Relaxed structures from a DFT study of these cases:
- WF6 adsorbed on a full inhibitor layer of acetic acid (bound by AcOH → C2H3O2* + ½ H2; 5.6 per nm²) on bare TiN(100)
- the reaction [C2H3O2]* + WF6 → F* + [C2H3O2]WF5* at a full inhibitor layer of acetic acid (bound by AcOH → C2H3O2* + ½ H2; 5.6 per nm²) on bare TiN(100)
- the reaction WF6 → WF5* + F* at a full inhibitor layer of acetic acid (bound by AcOH → C2H3O2* + ½ H2; 5.6 per nm²) on bare TiN(100)
- WF6 adsorbed on a full inhibitor layer of acetic acid (bound by AcOH → C2H3O2* + ½ H2; 5.6 per nm²), less one molecule per cell, on bare TiN(100)
- the reaction [C2H3O2]* + WF6 → F* + [C2H3O2]WF5* at a full inhibitor layer of acetic acid (bound by AcOH → C2H3O2* + ½ H2; 5.6 per nm²), less one molecule per cell, on bare TiN(100)

They can include metastable forms and reference structures, such as a clean host or a free molecule. Learned potentials proposed many of the starting structures, and made any amorphous part.

A slab (C20F6H30N80O20Ti80W), relaxed in r2SCAN+rVV10 with the first 80 atoms held:
237
Lattice="13.3585 0 0 0 13.3585 0 0 0 27.5" pbc="T T F"
N 0 0 6
N 6.679 0 6
Ti 4.676 0.668 6
Ti 11.355 0.668 6
N 2.672 1.336 6
N 9.351 1.336 6
Ti 0.668 2.004 6
Ti 7.347 2.004 6
N 5.343 2.672 6
N 12.023 2.672 6
Ti 3.34 3.34 6
Ti 10.019 3.34 6
N 1.336 4.008 6
N 8.015 4.008 6
Ti 6.011 4.676 6
Ti 12.691 4.676 6
N 4.008 5.343 6
N 10.687 5.343 6
Ti 2.004 6.011 6
Ti 8.683 6.011 6
N 0 6.679 6
N 6.679 6.679 6
Ti 4.676 7.347 6
Ti 11.355 7.347 6
N 2.672 8.015 6
N 9.351 8.015 6
Ti 0.668 8.683 6
Ti 7.347 8.683 6
N 5.343 9.351 6
N 12.023 9.351 6
Ti 3.34 10.019 6
Ti 10.019 10.019 6
N 1.336 10.687 6
N 8.015 10.687 6
Ti 6.011 11.355 6
Ti 12.691 11.355 6
N 4.008 12.023 6
N 10.687 12.023 6
Ti 2.004 12.691 6
Ti 8.683 12.691 6
Ti 0 0 8.112
Ti 6.679 0 8.112
N 4.676 0.668 8.112
N 11.355 0.668 8.112
Ti 2.672 1.336 8.112
Ti 9.351 1.336 8.112
N 0.668 2.004 8.112
N 7.347 2.004 8.112
Ti 5.343 2.672 8.112
Ti 12.023 2.672 8.112
N 3.34 3.34 8.112
N 10.019 3.34 8.112
Ti 1.336 4.008 8.112
Ti 8.015 4.008 8.112
N 6.011 4.676 8.112
N 12.691 4.676 8.112
Ti 4.008 5.343 8.112
Ti 10.687 5.343 8.112
N 2.004 6.011 8.112
N 8.683 6.011 8.112
Ti 0 6.679 8.112
Ti 6.679 6.679 8.112
N 4.676 7.347 8.112
N 11.355 7.347 8.112
Ti 2.672 8.015 8.112
Ti 9.351 8.015 8.112
N 0.668 8.683 8.112
N 7.347 8.683 8.112
Ti 5.343 9.351 8.112
Ti 12.023 9.351 8.112
N 3.34 10.019 8.112
N 10.019 10.019 8.112
Ti 1.336 10.687 8.112
Ti 8.015 10.687 8.112
N 6.011 11.355 8.112
N 12.691 11.355 8.112
Ti 4.008 12.023 8.112
Ti 10.687 12.023 8.112
N 2.004 12.691 8.112
N 8.683 12.691 8.112
Ti 4.678 0.673 10.223
Ti 11.354 0.663 10.227
Ti 0.66 2.008 10.224
Ti 7.359 1.994 10.222
Ti 3.341 3.346 10.223
Ti 10.023 3.34 10.228
Ti 6.012 4.675 10.208
Ti 12.691 4.676 10.241
Ti 2.001 6.011 10.229
Ti 8.683 6.004 10.222
N 6.675 6.679 10.249
Ti 11.363 7.344 10.225
Ti 4.664 7.358 10.222
Ti 0.668 8.688 10.23
Ti 7.346 8.678 10.222
Ti 3.34 10.023 10.233
Ti 10.012 10.01 10.22
Ti 6.012 11.355 10.219
Ti 12.69 11.354 10.219
Ti 2.011 12.699 10.22
Ti 8.682 12.686 10.231
N 0.002 0 10.253
N 2.672 1.344 10.254
N 9.356 1.331 10.263
N 5.349 2.672 10.251
N 12.021 2.672 10.262
N 1.335 4.008 10.261
N 8.016 4.002 10.253
N 4.007 5.349 10.252
N 10.689 5.343 10.262
N 0.003 6.68 10.263
N 2.667 8.02 10.261
N 9.352 8.007 10.254
N 5.342 9.353 10.257
N 12.021 9.351 10.255
N 1.339 10.692 10.258
N 8.014 10.684 10.256
N 4.009 12.026 10.255
N 10.683 12.017 10.257
N 6.681 13.356 10.258
N 6.012 4.675 12.236
N 6.012 11.354 12.245
N 12.69 11.355 12.245
N 11.367 0.632 12.292
N 4.667 0.706 12.282
N 0.645 1.993 12.291
N 7.366 1.972 12.286
N 3.373 3.359 12.293
N 10.006 3.363 12.291
N 2.019 5.99 12.292
N 8.651 5.992 12.291
N 4.658 7.379 12.287
N 11.379 7.36 12.293
N 7.355 8.644 12.282
N 0.655 8.719 12.299
N 9.987 9.994 12.28
N 2.034 12.716 12.282
Ti 9.359 1.319 12.39
Ti 2.681 1.356 12.366
Ti 5.353 2.681 12.361
Ti 12.018 2.674 12.385
Ti 1.337 4.003 12.38
Ti 8.012 4.004 12.365
N 12.691 4.675 12.37
Ti 4.012 5.349 12.361
Ti 10.688 5.348 12.383
Ti 0.008 6.681 12.384
Ti 6.67 6.672 12.355
Ti 2.663 8.035 12.382
Ti 9.343 7.993 12.369
Ti 5.338 9.355 12.374
Ti 12.023 9.358 12.37
N 3.341 10.03 12.364
Ti 1.341 10.705 12.375
Ti 8.012 10.67 12.373
Ti 4.01 12.036 12.37
Ti 10.681 12.007 12.377
N 8.681 12.679 12.36
Ti 0 13.354 12.363
Ti 6.684 13.352 12.377
O 9.701 1.486 14.38
O 2.547 1.674 14.384
O 11.712 2.479 14.374
O 5.698 2.799 14.375
O 1.537 3.681 14.383
O 7.707 3.798 14.368
O 4.327 5.538 14.373
O 10.485 5.669 14.38
O 6.339 6.536 14.369
O 0.334 6.848 14.382
O 9.465 7.67 14.381
O 2.344 7.85 14.389
O 5.693 9.486 14.377
O 11.811 9.651 14.369
O 7.719 10.45 14.367
O 1.206 11.061 14.376
O 10.81 11.657 14.37
O 4.295 12.253 14.367
O 0.191 13.062 14.368
O 6.316 13.228 14.374
C 6.759 3.19 14.948
C 5.3 6.107 14.95
C 10.725 1.948 14.966
C 2.063 2.69 14.966
C 9.941 6.65 14.965
C 1.355 7.313 14.969
C 6.735 9.914 14.958
C 11.226 10.613 14.953
C 0.758 12.093 14.955
C 5.268 12.817 14.953
C 6.927 2.873 16.401
C 5.194 6.321 16.429
C 6.829 9.765 16.443
C 10.984 10.503 16.424
C 0.935 12.18 16.44
C 5.151 13.033 16.428
C 10.786 1.827 16.453
H 7.415 1.893 16.453
C 2.149 2.75 16.461
C 9.811 6.577 16.455
C 1.413 7.175 16.46
H 4.609 0.615 16.569
H 4.646 7.257 16.575
H 7.444 8.883 16.646
H 9.919 10.296 16.564
H 1.98 12.443 16.625
H 10.966 0.777 16.693
H 2.99 3.401 16.718
H 8.868 6.066 16.671
H 1.887 6.213 16.676
H 2.322 1.764 16.885
H 9.828 2.09 16.899
H 11.587 2.437 16.861
H 5.966 2.798 16.904
H 1.243 3.196 16.87
H 7.574 3.597 16.891
H 4.626 5.52 16.898
H 10.62 5.987 16.88
H 6.177 6.424 16.882
H 0.412 7.162 16.883
H 9.773 7.572 16.893
H 2.019 7.965 16.897
H 5.847 9.62 16.887
H 11.572 9.699 16.86
H 7.333 10.627 16.877
H 0.755 11.21 16.9
H 11.186 11.451 16.919
H 4.574 12.235 16.891
H 0.29 12.942 16.87
H 6.129 13.123 16.89
F 8.561 12.797 17.175
F 10.62 12.923 18.826
F 8.611 1.291 19.02
F 8.908 10.921 18.98
W 8.763 12.786 19.04
F 6.908 12.628 19.209
F 8.958 12.785 20.883

A slab (C20F6H30N80O20Ti80W), relaxed in r2SCAN+rVV10 with the first 80 atoms held:
237
Lattice="13.3585 0 0 0 13.3585 0 0 0 27.5" pbc="T T F"
N 0 0 6
N 6.679 0 6
Ti 4.676 0.668 6
Ti 11.355 0.668 6
N 2.672 1.336 6
N 9.351 1.336 6
Ti 0.668 2.004 6
Ti 7.347 2.004 6
N 5.343 2.672 6
N 12.023 2.672 6
Ti 3.34 3.34 6
Ti 10.019 3.34 6
N 1.336 4.008 6
N 8.015 4.008 6
Ti 6.011 4.676 6
Ti 12.691 4.676 6
N 4.008 5.343 6
N 10.687 5.343 6
Ti 2.004 6.011 6
Ti 8.683 6.011 6
N 0 6.679 6
N 6.679 6.679 6
Ti 4.676 7.347 6
Ti 11.355 7.347 6
N 2.672 8.015 6
N 9.351 8.015 6
Ti 0.668 8.683 6
Ti 7.347 8.683 6
N 5.343 9.351 6
N 12.023 9.351 6
Ti 3.34 10.019 6
Ti 10.019 10.019 6
N 1.336 10.687 6
N 8.015 10.687 6
Ti 6.011 11.355 6
Ti 12.691 11.355 6
N 4.008 12.023 6
N 10.687 12.023 6
Ti 2.004 12.691 6
Ti 8.683 12.691 6
Ti 0 0 8.112
Ti 6.679 0 8.112
N 4.676 0.668 8.112
N 11.355 0.668 8.112
Ti 2.672 1.336 8.112
Ti 9.351 1.336 8.112
N 0.668 2.004 8.112
N 7.347 2.004 8.112
Ti 5.343 2.672 8.112
Ti 12.023 2.672 8.112
N 3.34 3.34 8.112
N 10.019 3.34 8.112
Ti 1.336 4.008 8.112
Ti 8.015 4.008 8.112
N 6.011 4.676 8.112
N 12.691 4.676 8.112
Ti 4.008 5.343 8.112
Ti 10.687 5.343 8.112
N 2.004 6.011 8.112
N 8.683 6.011 8.112
Ti 0 6.679 8.112
Ti 6.679 6.679 8.112
N 4.676 7.347 8.112
N 11.355 7.347 8.112
Ti 2.672 8.015 8.112
Ti 9.351 8.015 8.112
N 0.668 8.683 8.112
N 7.347 8.683 8.112
Ti 5.343 9.351 8.112
Ti 12.023 9.351 8.112
N 3.34 10.019 8.112
N 10.019 10.019 8.112
Ti 1.336 10.687 8.112
Ti 8.015 10.687 8.112
N 6.011 11.355 8.112
N 12.691 11.355 8.112
Ti 4.008 12.023 8.112
Ti 10.687 12.023 8.112
N 2.004 12.691 8.112
N 8.683 12.691 8.112
Ti 4.677 0.674 10.223
Ti 11.354 0.662 10.227
Ti 0.661 2.008 10.224
Ti 7.358 1.994 10.222
Ti 3.34 3.346 10.222
Ti 10.023 3.339 10.228
Ti 6.011 4.675 10.209
Ti 12.691 4.676 10.24
Ti 2 6.012 10.228
Ti 8.683 6.005 10.221
Ti 11.362 7.343 10.225
Ti 4.665 7.357 10.222
Ti 0.668 8.688 10.227
Ti 7.345 8.678 10.223
Ti 3.34 10.024 10.232
Ti 10.012 10.011 10.22
Ti 6.012 11.355 10.218
Ti 12.69 11.355 10.217
Ti 2.011 12.699 10.219
Ti 8.683 12.686 10.231
N 0.002 0.001 10.255
N 2.671 1.344 10.255
N 9.356 1.331 10.263
N 5.348 2.672 10.252
N 12.021 2.671 10.263
N 1.335 4.008 10.262
N 8.016 4.002 10.254
N 4.007 5.349 10.253
N 10.689 5.343 10.263
N 0.002 6.68 10.263
N 6.675 6.679 10.251
N 2.667 8.02 10.26
N 9.351 8.007 10.255
N 5.342 9.353 10.258
N 12.02 9.35 10.255
N 1.339 10.692 10.257
N 8.014 10.684 10.256
N 4.009 12.026 10.255
N 10.683 12.017 10.258
N 6.681 13.356 10.259
N 6.012 4.675 12.237
N 6.011 11.354 12.244
N 12.691 11.354 12.246
N 11.368 0.631 12.294
N 4.667 0.706 12.284
N 0.645 1.992 12.29
N 7.366 1.972 12.285
N 3.372 3.359 12.295
N 10.007 3.362 12.291
N 2.017 5.991 12.297
N 8.652 5.992 12.293
N 4.658 7.379 12.287
N 11.378 7.359 12.29
N 7.355 8.645 12.286
N 0.655 8.719 12.294
N 9.988 9.994 12.281
N 2.033 12.715 12.282
Ti 9.36 1.318 12.39
Ti 2.68 1.358 12.369
Ti 5.353 2.681 12.364
Ti 12.019 2.672 12.385
Ti 1.339 4.005 12.381
Ti 8.012 4.004 12.364
N 12.691 4.676 12.368
Ti 4.011 5.35 12.362
Ti 10.685 5.348 12.384
Ti 0.008 6.679 12.384
Ti 6.668 6.672 12.36
Ti 2.663 8.032 12.379
Ti 9.342 7.992 12.368
Ti 5.34 9.357 12.377
Ti 12.023 9.357 12.368
N 3.341 10.031 12.363
Ti 1.341 10.705 12.372
Ti 8.011 10.671 12.373
Ti 4.009 12.036 12.37
Ti 10.683 12.006 12.378
N 8.681 12.68 12.364
Ti 0.001 13.352 12.368
Ti 6.683 13.352 12.379
O 9.695 1.499 14.381
O 2.526 1.67 14.385
O 11.708 2.489 14.373
O 5.701 2.799 14.374
O 1.509 3.673 14.381
O 7.709 3.799 14.368
O 4.323 5.539 14.368
O 10.504 5.676 14.379
O 6.335 6.536 14.371
O 0.315 6.883 14.383
O 9.487 7.678 14.384
O 2.326 7.883 14.388
O 5.691 9.491 14.379
O 11.816 9.645 14.373
O 7.718 10.453 14.37
O 1.204 11.051 14.377
O 10.812 11.65 14.37
O 4.293 12.255 14.367
O 0.195 13.055 14.373
O 6.316 13.225 14.374
C 6.756 3.201 14.95
C 10.706 1.989 14.968
C 1.988 2.659 14.967
C 5.298 6.097 14.95
C 10.009 6.682 14.967
C 1.301 7.422 14.967
C 6.733 9.92 14.96
C 11.223 10.604 14.953
C 0.764 12.084 14.957
C 5.267 12.814 14.954
C 6.906 2.913 16.411
C 5.206 6.283 16.434
C 6.818 9.767 16.446
C 10.954 10.488 16.418
C 0.953 12.189 16.44
C 5.16 13.028 16.429
H 7.318 1.901 16.495
C 10.736 1.948 16.46
C 1.868 2.608 16.459
C 10.073 6.686 16.463
C 1.218 7.544 16.458
H 9.896 10.233 16.53
H 4.784 0.685 16.577
H 4.844 7.301 16.606
H 7.27 8.79 16.646
H 1.834 12.815 16.605
H 0.926 2.102 16.692
H 0.468 8.307 16.686
H 11.087 0.958 16.763
H 11.419 2.7 16.85
H 9.703 5.734 16.845
H 11.123 6.765 16.755
H 2.681 2.032 16.895
H 9.737 2.072 16.871
H 5.94 2.926 16.913
H 1.827 3.612 16.875
H 7.601 3.605 16.88
H 4.5 5.582 16.872
H 6.189 6.195 16.895
H 0.872 6.604 16.887
H 9.514 7.518 16.884
H 2.172 7.842 16.883
H 11.558 9.706 16.873
H 5.827 9.782 16.896
H 7.456 10.535 16.878
H 1.133 11.211 16.88
H 11.103 11.444 16.917
H 4.458 12.327 16.875
H 0.1 12.68 16.906
H 6.137 12.96 16.902
F 8.566 12.824 17.201
F 10.641 13.006 18.823
F 8.98 10.961 19.01
F 8.591 1.322 19.051
W 8.79 12.821 19.062
F 6.943 12.62 19.259
F 9.015 12.829 20.902

A slab (C20F6H30N80O20Ti80W, net moment 0.6 μB), relaxed in r2SCAN+rVV10 with the first 80 atoms held:
237
Lattice="13.3585 0 0 0 13.3585 0 0 0 27.5" pbc="T T F"
N 0 0 6
N 6.679 0 6
Ti 4.676 0.668 6
Ti 11.355 0.668 6
N 2.672 1.336 6
N 9.351 1.336 6
Ti 0.668 2.004 6
Ti 7.347 2.004 6
N 5.343 2.672 6
N 12.023 2.672 6
Ti 3.34 3.34 6
Ti 10.019 3.34 6
N 1.336 4.008 6
N 8.015 4.008 6
Ti 6.011 4.676 6
Ti 12.691 4.676 6
N 4.008 5.343 6
N 10.687 5.343 6
Ti 2.004 6.011 6
Ti 8.683 6.011 6
N 0 6.679 6
N 6.679 6.679 6
Ti 4.676 7.347 6
Ti 11.355 7.347 6
N 2.672 8.015 6
N 9.351 8.015 6
Ti 0.668 8.683 6
Ti 7.347 8.683 6
N 5.343 9.351 6
N 12.023 9.351 6
Ti 3.34 10.019 6
Ti 10.019 10.019 6
N 1.336 10.687 6
N 8.015 10.687 6
Ti 6.011 11.355 6
Ti 12.691 11.355 6
N 4.008 12.023 6
N 10.687 12.023 6
Ti 2.004 12.691 6
Ti 8.683 12.691 6
Ti 0 0 8.112
Ti 6.679 0 8.112
N 4.676 0.668 8.112
N 11.355 0.668 8.112
Ti 2.672 1.336 8.112
Ti 9.351 1.336 8.112
N 0.668 2.004 8.112
N 7.347 2.004 8.112
Ti 5.343 2.672 8.112
Ti 12.023 2.672 8.112
N 3.34 3.34 8.112
N 10.019 3.34 8.112
Ti 1.336 4.008 8.112
Ti 8.015 4.008 8.112
N 6.011 4.676 8.112
N 12.691 4.676 8.112
Ti 4.008 5.343 8.112
Ti 10.687 5.343 8.112
N 2.004 6.011 8.112
N 8.683 6.011 8.112
Ti 0 6.679 8.112
Ti 6.679 6.679 8.112
N 4.676 7.347 8.112
N 11.355 7.347 8.112
Ti 2.672 8.015 8.112
Ti 9.351 8.015 8.112
N 0.668 8.683 8.112
N 7.347 8.683 8.112
Ti 5.343 9.351 8.112
Ti 12.023 9.351 8.112
N 3.34 10.019 8.112
N 10.019 10.019 8.112
Ti 1.336 10.687 8.112
Ti 8.015 10.687 8.112
N 6.011 11.355 8.112
N 12.691 11.355 8.112
Ti 4.008 12.023 8.112
Ti 10.687 12.023 8.112
N 2.004 12.691 8.112
N 8.683 12.691 8.112
Ti 4.678 0.673 10.222
Ti 11.353 0.662 10.226
Ti 0.661 2.008 10.224
Ti 7.358 1.993 10.222
Ti 3.341 3.346 10.222
Ti 10.023 3.339 10.227
Ti 6.011 4.675 10.208
Ti 12.691 4.676 10.24
Ti 2 6.011 10.229
Ti 8.683 6.005 10.221
N 6.675 6.679 10.25
Ti 11.362 7.343 10.225
Ti 4.665 7.357 10.221
Ti 0.668 8.688 10.226
Ti 7.345 8.678 10.221
Ti 3.34 10.024 10.23
Ti 10.012 10.011 10.219
Ti 6.012 11.355 10.217
Ti 12.69 11.355 10.217
Ti 2.011 12.699 10.219
Ti 8.682 12.685 10.23
N 0.002 0.001 10.254
N 2.671 1.344 10.255
N 9.356 1.331 10.263
N 5.348 2.672 10.252
N 12.02 2.672 10.263
N 1.334 4.008 10.262
N 8.016 4.002 10.253
N 4.007 5.349 10.253
N 10.689 5.343 10.262
N 0.002 6.679 10.263
N 2.667 8.02 10.26
N 9.351 8.007 10.255
N 5.342 9.353 10.257
N 12.02 9.351 10.255
N 1.339 10.692 10.257
N 8.013 10.684 10.257
N 4.009 12.026 10.255
N 10.683 12.017 10.258
N 6.681 13.356 10.259
N 6.012 4.675 12.235
N 6.011 11.354 12.243
N 12.691 11.355 12.244
N 11.367 0.631 12.291
N 4.667 0.706 12.281
N 0.645 1.992 12.29
N 7.366 1.971 12.284
N 3.373 3.359 12.293
N 10.007 3.362 12.29
N 2.018 5.99 12.293
N 8.651 5.992 12.29
N 4.658 7.378 12.286
N 11.378 7.359 12.291
N 7.354 8.645 12.282
N 0.655 8.719 12.294
N 9.987 9.994 12.279
N 2.033 12.715 12.28
Ti 9.359 1.319 12.392
Ti 2.68 1.358 12.368
Ti 5.354 2.682 12.365
Ti 12.016 2.673 12.387
Ti 1.337 4.002 12.382
Ti 8.013 4.005 12.365
N 12.691 4.676 12.371
Ti 4.011 5.349 12.361
Ti 10.687 5.349 12.385
Ti 0.008 6.68 12.384
Ti 6.668 6.671 12.358
Ti 2.663 8.034 12.381
Ti 9.343 7.993 12.369
Ti 5.339 9.356 12.377
Ti 12.023 9.356 12.37
N 3.341 10.031 12.363
Ti 1.34 10.704 12.375
Ti 8.01 10.67 12.377
Ti 4.009 12.036 12.371
Ti 10.682 12.005 12.381
N 8.681 12.679 12.361
Ti 0.001 13.352 12.366
Ti 6.682 13.352 12.38
O 9.699 1.483 14.377
O 2.547 1.68 14.382
O 11.71 2.475 14.371
O 5.704 2.797 14.375
O 1.532 3.684 14.382
O 7.712 3.798 14.365
O 4.324 5.536 14.369
O 10.484 5.67 14.38
O 6.336 6.534 14.371
O 0.327 6.868 14.381
O 9.463 7.669 14.379
O 2.337 7.869 14.383
O 5.69 9.486 14.376
O 11.816 9.647 14.366
O 7.715 10.449 14.366
O 1.202 11.051 14.375
O 10.816 11.652 14.368
O 4.292 12.254 14.364
O 0.197 13.057 14.369
O 6.312 13.227 14.373
C 6.768 3.185 14.948
C 10.725 1.942 14.966
C 2.06 2.694 14.967
C 5.297 6.101 14.951
C 9.933 6.648 14.965
C 1.329 7.372 14.968
C 6.733 9.91 14.959
C 11.234 10.609 14.954
C 0.76 12.086 14.956
C 5.263 12.817 14.954
C 10.792 1.811 16.45
H 7.404 1.866 16.442
C 6.943 2.858 16.396
C 5.19 6.301 16.431
C 6.83 9.753 16.442
C 10.996 10.501 16.423
C 0.947 12.178 16.439
C 5.143 13.033 16.427
C 2.148 2.748 16.461
C 9.787 6.57 16.453
C 1.337 7.347 16.464
H 4.59 0.609 16.567
H 4.638 7.232 16.587
H 7.466 8.884 16.639
H 9.932 10.295 16.567
H 1.971 12.524 16.61
H 11.004 0.764 16.682
H 3.065 3.288 16.717
H 8.822 6.096 16.657
H 1.803 6.408 16.777
H 2.206 1.749 16.886
H 9.83 2.039 16.904
H 11.579 2.438 16.861
H 5.986 2.807 16.911
H 1.304 3.299 16.87
H 7.615 3.563 16.882
H 4.624 5.492 16.891
H 10.568 5.948 16.883
H 6.172 6.402 16.888
H 0.32 7.367 16.851
H 9.782 7.563 16.896
H 1.926 8.174 16.856
H 5.852 9.582 16.885
H 11.583 9.698 16.86
H 7.314 10.62 16.885
H 0.849 11.196 16.899
H 11.195 11.449 16.921
H 4.573 12.229 16.888
H 0.253 12.89 16.88
H 6.118 13.13 16.893
F 8.551 12.783 17.125
F 10.608 12.972 18.791
F 8.973 10.857 18.896
F 8.498 1.22 18.981
W 8.746 12.719 18.989
F 6.885 12.465 19.128
F 8.946 12.636 20.825

A slab (C20F6H30N80O20Ti80W), relaxed in r2SCAN+rVV10 with the first 80 atoms held:
237
Lattice="13.3585 0 0 0 13.3585 0 0 0 27.5" pbc="T T F"
N 0 0 6
N 6.679 0 6
Ti 4.676 0.668 6
Ti 11.355 0.668 6
N 2.672 1.336 6
N 9.351 1.336 6
Ti 0.668 2.004 6
Ti 7.347 2.004 6
N 5.343 2.672 6
N 12.023 2.672 6
Ti 3.34 3.34 6
Ti 10.019 3.34 6
N 1.336 4.008 6
N 8.015 4.008 6
Ti 6.011 4.676 6
Ti 12.691 4.676 6
N 4.008 5.343 6
N 10.687 5.343 6
Ti 2.004 6.011 6
Ti 8.683 6.011 6
N 0 6.679 6
N 6.679 6.679 6
Ti 4.676 7.347 6
Ti 11.355 7.347 6
N 2.672 8.015 6
N 9.351 8.015 6
Ti 0.668 8.683 6
Ti 7.347 8.683 6
N 5.343 9.351 6
N 12.023 9.351 6
Ti 3.34 10.019 6
Ti 10.019 10.019 6
N 1.336 10.687 6
N 8.015 10.687 6
Ti 6.011 11.355 6
Ti 12.691 11.355 6
N 4.008 12.023 6
N 10.687 12.023 6
Ti 2.004 12.691 6
Ti 8.683 12.691 6
Ti 0 0 8.112
Ti 6.679 0 8.112
N 4.676 0.668 8.112
N 11.355 0.668 8.112
Ti 2.672 1.336 8.112
Ti 9.351 1.336 8.112
N 0.668 2.004 8.112
N 7.347 2.004 8.112
Ti 5.343 2.672 8.112
Ti 12.023 2.672 8.112
N 3.34 3.34 8.112
N 10.019 3.34 8.112
Ti 1.336 4.008 8.112
Ti 8.015 4.008 8.112
N 6.011 4.676 8.112
N 12.691 4.676 8.112
Ti 4.008 5.343 8.112
Ti 10.687 5.343 8.112
N 2.004 6.011 8.112
N 8.683 6.011 8.112
Ti 0 6.679 8.112
Ti 6.679 6.679 8.112
N 4.676 7.347 8.112
N 11.355 7.347 8.112
Ti 2.672 8.015 8.112
Ti 9.351 8.015 8.112
N 0.668 8.683 8.112
N 7.347 8.683 8.112
Ti 5.343 9.351 8.112
Ti 12.023 9.351 8.112
N 3.34 10.019 8.112
N 10.019 10.019 8.112
Ti 1.336 10.687 8.112
Ti 8.015 10.687 8.112
N 6.011 11.355 8.112
N 12.691 11.355 8.112
Ti 4.008 12.023 8.112
Ti 10.687 12.023 8.112
N 2.004 12.691 8.112
N 8.683 12.691 8.112
Ti 4.675 0.662 10.225
Ti 11.353 0.663 10.225
Ti 0.664 2.005 10.223
Ti 7.356 1.99 10.23
Ti 3.344 3.341 10.222
Ti 10.022 3.342 10.224
Ti 6.013 4.674 10.208
Ti 12.692 4.678 10.236
N 4.007 5.346 10.249
Ti 2 6.009 10.221
Ti 8.68 6.008 10.222
Ti 11.359 7.343 10.223
Ti 4.664 7.355 10.22
Ti 0.667 8.685 10.223
Ti 7.344 8.681 10.225
Ti 3.343 10.032 10.221
Ti 10.009 10.01 10.221
Ti 5.998 11.368 10.232
Ti 12.69 11.358 10.214
Ti 2.024 12.698 10.221
Ti 8.684 12.683 10.237
N 0.005 0 10.258
N 6.683 -0.001 10.263
N 2.674 1.344 10.261
N 9.357 1.332 10.263
N 5.349 2.666 10.257
N 12.023 2.672 10.254
N 1.336 4.007 10.257
N 8.016 4.002 10.252
N 10.688 5.344 10.258
N 0.001 6.68 10.261
N 6.673 6.679 10.252
N 2.667 8.022 10.258
N 9.349 8.008 10.255
N 5.342 9.354 10.255
N 12.019 9.351 10.252
N 1.337 10.692 10.252
N 8.007 10.686 10.263
N 4.008 12.026 10.26
N 10.683 12.017 10.256
N 6.011 4.673 12.238
N 12.687 11.354 12.241
N 11.374 0.633 12.297
N 4.671 0.684 12.314
N 0.647 1.993 12.287
N 7.376 1.986 12.286
N 3.374 3.356 12.287
N 10.01 3.364 12.29
N 2.015 5.994 12.287
N 8.649 5.994 12.291
N 4.654 7.377 12.281
N 11.375 7.359 12.29
N 7.351 8.647 12.285
N 0.654 8.718 12.289
N 3.334 10.022 12.328
N 9.983 9.994 12.285
N 5.992 11.365 12.27
N 2.029 12.715 12.267
N 8.7 12.679 12.348
Ti 6.693 0.004 12.387
Ti 9.378 1.331 12.38
Ti 2.679 1.357 12.386
Ti 5.36 2.68 12.368
Ti 12.027 2.678 12.363
Ti 1.335 4.009 12.375
Ti 8.013 4 12.364
N 12.693 4.68 12.364
Ti 4.01 5.344 12.354
Ti 10.687 5.348 12.376
Ti 0.007 6.682 12.383
Ti 6.663 6.67 12.362
Ti 2.66 8.021 12.375
Ti 9.341 7.99 12.367
Ti 5.329 9.362 12.365
Ti 12.02 9.356 12.356
Ti 1.336 10.697 12.361
Ti 8.009 10.667 12.375
Ti 10.684 12.002 12.366
Ti 13.353 13.354 12.375
Ti 4.002 12.039 12.547
F 3.956 12.039 14.328
O 9.744 1.522 14.401
O 2.536 1.714 14.379
O 11.758 2.512 14.361
O 5.692 2.839 14.375
O 1.536 3.722 14.365
O 7.703 3.837 14.374
O 4.29 5.548 14.355
O 10.494 5.659 14.375
O 6.298 6.55 14.389
O 0.318 6.9 14.387
O 9.47 7.659 14.395
O 2.335 7.886 14.373
O 5.676 9.451 14.366
O 11.804 9.633 14.37
O 7.691 10.44 14.382
O 1.169 11.018 14.354
O 10.781 11.632 14.392
O 0.191 13.035 14.365
O 6.689 13.319 14.382
C 5.229 6.162 14.944
C 6.728 9.834 14.95
C 11.171 10.562 14.949
C 0.712 12.034 14.949
C 10.773 2.003 14.964
C 2.081 2.744 14.959
C 6.706 3.319 14.959
C 9.968 6.644 14.967
C 1.308 7.438 14.964
H 8.89 12.556 15.564
C 6.824 13.024 15.579
C 8.154 12.983 16.244
O 5.782 12.762 16.303
H 8.46 0.653 16.439
C 2.197 2.815 16.448
C 5.02 6.477 16.393
H 4.467 7.421 16.429
H 7.318 8.503 16.437
C 6.875 9.503 16.4
H 9.87 9.795 16.389
C 10.813 10.35 16.389
C 0.75 12.054 16.444
C 10.848 1.955 16.463
C 6.736 3.286 16.458
C 9.962 6.594 16.466
C 1.279 7.533 16.459
H 3.234 2.638 16.736
H 10.888 0.91 16.779
H 11.732 2.479 16.814
H 7.619 2.736 16.787
H 1.848 3.778 16.813
H 6.841 4.304 16.836
H 9.644 5.605 16.794
H 10.988 6.739 16.814
H 0.254 7.641 16.809
H 1.901 8.358 16.8
H 1.397 11.269 16.825
H 13.093 11.919 16.822
H 1.102 13.025 16.783
H 1.612 2.01 16.893
H 9.952 2.399 16.897
H 5.846 2.818 16.87
H 4.414 5.707 16.869
H 1.679 6.601 16.865
H 5.964 6.613 16.915
H 9.325 7.366 16.891
H 5.907 9.476 16.894
H 11.565 9.744 16.891
H 7.543 10.198 16.903
H 10.655 11.293 16.906
H 8.105 12.444 17.188
F 3.359 0.123 17.323
F 4.035 10.967 17.451
W 4.847 12.582 17.968
F 5.638 0.853 18.497
F 6.326 11.672 18.66
F 4.072 12.453 19.662
